Relaxed crystal structures

Ge2B2O7 (C2/m), relaxed in r2SCAN:
{"group": "C2/m", "cell": {"a": 5.95, "b": 7.621, "c": 4.246, "beta": 104.6}, "sites": [["Ge", "4g", 0, 0.3108, 0], ["B", "4i", 0.2042, 0, 0.4124], ["O", "2c", 0, 0, 0.5], ["O", "4i", 0.6085, 0, 0.2769], ["O", "8j", 0.2692, 0.3404, 0.7836]]}

Ge2B2O7 (P-1), relaxed in r2SCAN:
{"group": "P-1", "cell": {"a": 4.629, "b": 5.301, "c": 4.353, "alpha": 102.47, "beta": 103.75, "gamma": 98.44}, "sites": [["Ge", "2i", 0.6348, 0.2767, 0.0533], ["B", "2i", 0.1791, 0.1887, 0.4111], ["O", "1b", 0, 0, 0.5], ["O", "2i", 0.5937, 0.6194, 0.2789], ["O", "2i", 0.975, 0.6567, 0.7813], ["O", "2i", 0.6068, 0.9255, 0.7794]]}

Ga2Ge2O7 (P2/m), relaxed in r2SCAN:
{"group": "P2/m", "cell": {"a": 10.025, "b": 2.941, "c": 15.098, "beta": 90.18}, "sites": [["Ge", "1a", 0, 0, 0], ["Ge", "1g", 0.5, 0, 0.5], ["Ge", "2n", 0.3906, 0.5, 0.3087], ["Ge", "2m", 0.0973, 0, 0.3726], ["Ge", "2n", 0.797, 0.5, 0.4339], ["Ga", "2n", 0.7151, 0.5, 0.063], ["Ga", "2m", 0.6773, 0, 0.2441], ["Ga", "2n", 0.9754, 0.5, 0.1947], ["Ga", "2m", 0.4177, 0, 0.1152], ["O", "2n", 0.3657, 0.5, 0.0544], ["O", "2n", 0.0374, 0.5, 0.0799], ["O", "2m", 0.8284, 0, 0.0378], ["O", "2n", 0.7908, 0.5, 0.1949], ["O", "2m", 0.6036, 0, 0.1123], ["O", "2m", 0.0379, 0, 0.2519], ["O", "2m", 0.3498, 0, 0.2292], ["O", "2n", 0.5618, 0.5, 0.2665], ["O", "2m", 0.765, 0, 0.3585], ["O", "2n", 0.2101, 0.5, 0.3446], ["O", "2n", 0.9821, 0.5, 0.3963], ["O", "2m", 0.4256, 0, 0.3847], ["O", "2m", 0.8368, 0, 0.5107], ["O", "2n", 0.6135, 0.5, 0.4703]]}

BeGe3O7 (Cmcm), relaxed in r2SCAN:
{"group": "Cmcm", "cell": {"a": 2.864, "b": 9.011, "c": 16.65}, "sites": [["Be", "4c", 0, 0.2867, 0.25], ["Ge", "4a", 0, 0, 0], ["Ge", "8f", 0, 0.5574, 0.1477], ["O", "4c", 0, 0.4578, 0.25], ["O", "8f", 0, 0.1856, 0.1746], ["O", "8f", 0, 0.9364, 0.1104], ["O", "8f", 0, 0.6207, 0.0369]]}

Al2Ge2O7 (C2/c), relaxed in r2SCAN:
{"group": "C2/c", "cell": {"a": 7.159, "b": 7.742, "c": 9.846, "beta": 112.43}, "sites": [["Al", "8f", 0.4418, 0.3269, 0.0212], ["Ge", "8f", 0.1961, 0.4982, 0.2055], ["O", "4e", 0, 0.4157, 0.25], ["O", "8f", 0.5898, 0.5223, 0.1286], ["O", "8f", 0.2518, 0.3331, 0.1026], ["O", "8f", 0.1381, 0.6813, 0.1016]]}
